Relaxed surfaces of S7Nd14P6Cu2 (P63/mmc)

Miller indices refer to the conventional cell with roughly a = 4.1 Å, c = 96.0 Å. A slab's termination, or an adsorbate's site, needn't be the most stable one. Unless it was free, the lattice is the bulk crystal's, which may come from another functional.

A (0001) slab (4 Cu, 28 Nd, 12 P and 14 S atoms), relaxed in r2SCAN with the first 51 atoms held:
58
Lattice="4.121 0 0 -2.0605 3.5689 0 0 0 109.7685" pbc="T T F"
S 2.06 1.19 12.791
Nd 0 2.379 14.536
P 0 0 16.174
Nd 2.06 1.19 17.808
S 0 2.379 19.551
Nd 0 0 21.299
P 2.06 1.19 22.932
Nd 0 2.379 24.568
S 0 0 26.312
Nd 2.06 1.19 28.055
P 0 2.379 29.691
Nd 0 0 31.324
S 2.06 1.19 33.072
Nd 0 2.379 34.815
P 0 0 36.449
Nd 2.06 1.19 38.087
S 0 2.379 39.833
Nd 0 0 41.571
P 2.06 1.19 43.203
Nd 0 2.379 44.863
S 0 0 46.574
Nd 2.06 1.19 48.314
Cu 0 0 50.301
Cu 0 2.379 50.301
Nd 2.06 1.19 52.289
S 0 0 54.029
Nd 0 2.379 55.74
P 2.06 1.19 57.4
Nd 0 0 59.032
S 0 2.379 60.77
Nd 2.06 1.19 62.516
P 0 0 64.153
Nd 0 2.379 65.788
S 2.06 1.19 67.53
Nd 0 0 69.279
P 0 2.379 70.912
Nd 2.06 1.19 72.548
S 0 0 74.291
Nd 0 2.379 76.034
P 2.06 1.19 77.67
Nd 0 0 79.304
S 0 2.379 81.052
Nd 2.06 1.19 82.795
P 0 0 84.429
Nd 0 2.379 86.067
S 2.06 1.19 87.812
Nd 0 0 89.55
P 0 2.379 91.182
Nd 2.06 1.19 92.843
S 0 0 94.553
Nd 0 2.379 96.293
Nd 2.06 1.19 7.836
P 0 2.379 9.386
Nd 0 0 11.033
Cu 2.06 1.19 98.172
Cu 0 0 98.276
Nd 0 2.379 100.448
S 0 0 101.722

A (0001) slab (4 Cu, 28 Nd, 12 P and 14 S atoms), relaxed in r2SCAN with the first 51 atoms held:
58
Lattice="4.121 0 0 -2.0605 3.5689 0 0 0 109.7395" pbc="T T F"
Nd 0 0 12.763
S 2.06 1.19 14.501
Nd 0 2.379 16.247
P 0 0 17.884
Nd 2.06 1.19 19.519
S 0 2.379 21.261
Nd 0 0 23.01
P 2.06 1.19 24.643
Nd 0 2.379 26.279
S 0 0 28.022
Nd 2.06 1.19 29.765
P 0 2.379 31.401
Nd 0 0 33.035
S 2.06 1.19 34.783
Nd 0 2.379 36.526
P 0 0 38.16
Nd 2.06 1.19 39.798
S 0 2.379 41.543
Nd 0 0 43.282
P 2.06 1.19 44.913
Nd 0 2.379 46.574
S 0 0 48.285
Nd 2.06 1.19 50.024
Cu 0 0 52.012
Cu 0 2.379 52.012
Nd 2.06 1.19 54
S 0 0 55.74
Nd 0 2.379 57.45
P 2.06 1.19 59.111
Nd 0 0 60.743
S 0 2.379 62.481
Nd 2.06 1.19 64.226
P 0 0 65.864
Nd 0 2.379 67.498
S 2.06 1.19 69.241
Nd 0 0 70.99
P 0 2.379 72.623
Nd 2.06 1.19 74.259
S 0 0 76.002
Nd 0 2.379 77.745
P 2.06 1.19 79.381
Nd 0 0 81.014
S 0 2.379 82.763
Nd 2.06 1.19 84.505
P 0 0 86.14
Nd 0 2.379 87.777
S 2.06 1.19 89.523
Nd 0 0 91.261
P 0 2.379 92.893
Nd 2.06 1.19 94.553
S 0 0 96.264
S 0 0 7.977
Nd 2.06 1.19 9.259
P 0 2.379 11.238
Nd 0 2.379 98.051
Cu 0 0 100.013
Cu 2.06 1.19 100.012
Nd 0 2.379 101.763
